Relaxed surfaces of Tl2Cu2ZrTe4 (C222)

Miller indices refer to the conventional cell with roughly a = 6.2 Å, b = 14.4 Å, c = 6.2 Å. A slab's termination, or an adsorbate's site, needn't be the most stable one. Unless it was free, the lattice is the bulk crystal's, which may come from another functional.

A (010) slab with O added as an adsorbate (4 Cu, 1 O, 8 Te, 4 Tl and 2 Zr atoms), relaxed in r2SCAN+rVV10 with the first 10 atoms held:
19
Lattice="6.0686 0 0 0 6.0773 0 0 0 29.2243" pbc="T T F"
Tl 4.705 1.673 6.707
Te 1.555 1.408 8.249
Te 4.451 4.593 8.248
Cu 3.029 3.021 9.774
Zr 6.066 3.03 9.812
Cu 6.058 6.066 9.789
Te 4.449 1.42 11.328
Te 1.59 4.617 11.336
Tl 1.367 1.519 13.359
Tl 4.701 4.558 13.366
Te 4.57 1.43 15.329
Te 1.558 4.66 15.441
Cu 6.026 3.12 16.664
Cu 3.305 5.903 16.853
Zr 0.22 0.312 17.378
O 0.411 1.994 18.241
Te 4.604 4.358 18.56
Te 2.602 0.201 19.293
Tl 1.381 3.253 20.128

A (010) slab with O added as an adsorbate (4 Cu, 1 O, 8 Te, 4 Tl and 2 Zr atoms), relaxed in r2SCAN+rVV10 with the first 10 atoms held:
19
Lattice="6.0686 0 0 0 6.0773 0 0 0 29.2243" pbc="T T F"
Tl 4.705 1.673 6.707
Te 1.555 1.408 8.249
Te 4.451 4.593 8.248
Cu 3.029 3.021 9.774
Zr 6.066 3.03 9.812
Cu 6.058 6.066 9.789
Te 4.449 1.42 11.328
Te 1.59 4.617 11.336
Tl 1.367 1.519 13.359
Tl 4.701 4.558 13.366
Te 4.54 1.491 15.336
Te 1.423 4.451 15.415
Cu 3.007 6.036 16.759
Cu 6.064 2.919 16.989
Zr 5.934 5.956 17.17
Te 4.076 4.136 18.298
Te 1.865 1.696 18.376
O 0.555 0.166 19.003
Tl 0.537 4.161 20.319

A (010) slab with O added as an adsorbate (4 Cu, 1 O, 8 Te, 4 Tl and 2 Zr atoms), relaxed in r2SCAN+rVV10 with the first 10 atoms held:
19
Lattice="6.0686 0 0 0 6.0773 0 0 0 29.2243" pbc="T T F"
Tl 4.705 1.673 6.707
Te 1.555 1.408 8.249
Te 4.451 4.593 8.248
Cu 3.029 3.021 9.774
Zr 6.066 3.03 9.812
Cu 6.058 6.066 9.789
Te 4.449 1.42 11.328
Te 1.59 4.617 11.336
Tl 1.367 1.519 13.359
Tl 4.701 4.558 13.366
Te 4.466 1.595 14.635
Te 1.381 4.558 15.668
O 4.768 1.877 16.694
Zr 5.848 0.308 17.171
Cu 0.016 3.272 17.462
Cu 2.648 5.779 17.496
Te 1.601 1.608 18.827
Te 4.483 4.672 18.903
Tl 1.302 4.834 20.394

A (010) slab with S added as an adsorbate (4 Cu, 1 S, 8 Te, 4 Tl and 2 Zr atoms), relaxed in r2SCAN+rVV10 with the first 10 atoms held:
19
Lattice="6.0686 0 0 0 6.0773 0 0 0 29.2243" pbc="T T F"
Tl 4.705 1.673 6.707
Te 1.555 1.408 8.249
Te 4.451 4.593 8.248
Cu 3.029 3.021 9.774
Zr 6.066 3.03 9.812
Cu 6.058 6.066 9.789
Te 4.449 1.42 11.328
Te 1.59 4.617 11.336
Tl 1.367 1.519 13.359
Tl 4.701 4.558 13.366
Te 4.518 1.453 15.371
Te 1.486 4.549 15.359
Cu 6.061 2.986 16.79
Cu 2.998 5.993 16.912
Zr 6.058 6.074 17.168
Te 1.811 1.817 18.269
Te 4.218 4.086 18.283
S 5.556 5.711 19.587
Tl 2.329 5.691 20.469

A (010) slab with S added as an adsorbate (4 Cu, 1 S, 8 Te, 4 Tl and 2 Zr atoms), relaxed in r2SCAN+rVV10 with the first 10 atoms held:
19
Lattice="6.0686 0 0 0 6.0773 0 0 0 29.2243" pbc="T T F"
Tl 4.705 1.673 6.707
Te 1.555 1.408 8.249
Te 4.451 4.593 8.248
Cu 3.029 3.021 9.774
Zr 6.066 3.03 9.812
Cu 6.058 6.066 9.789
Te 4.449 1.42 11.328
Te 1.59 4.617 11.336
Tl 1.367 1.519 13.359
Tl 4.701 4.558 13.366
Te 4.487 1.49 15.313
Te 1.38 4.432 15.442
Cu 3.028 5.963 16.664
Cu 5.857 3.052 16.912
Zr 6.029 0.095 17.206
Te 4.233 4.409 18.407
S 0.08 1.973 18.9
Te 2.225 0.599 19.001
Tl 0.566 4.411 20.593

A (010) slab (4 Cu, 8 Te, 4 Tl and 2 Zr atoms), relaxed in r2SCAN+rVV10 with the first 10 atoms held:
18
Lattice="6.0686 0 0 0 6.0773 0 0 0 29.2243" pbc="T T F"
Tl 4.705 1.673 6.707
Te 1.555 1.408 8.249
Te 4.451 4.593 8.248
Cu 3.029 3.021 9.774
Zr 6.066 3.03 9.812
Cu 6.058 6.066 9.789
Te 4.449 1.42 11.328
Te 1.59 4.617 11.336
Tl 1.367 1.519 13.359
Tl 4.701 4.558 13.366
Te 4.464 1.585 15.385
Te 1.605 4.459 15.396
Cu 6.067 3.031 16.937
Cu 3.026 6.063 16.945
Zr 6.055 6.072 16.908
Te 1.604 1.55 18.476
Te 4.5 4.45 18.474
Tl 1.337 4.708 20.027
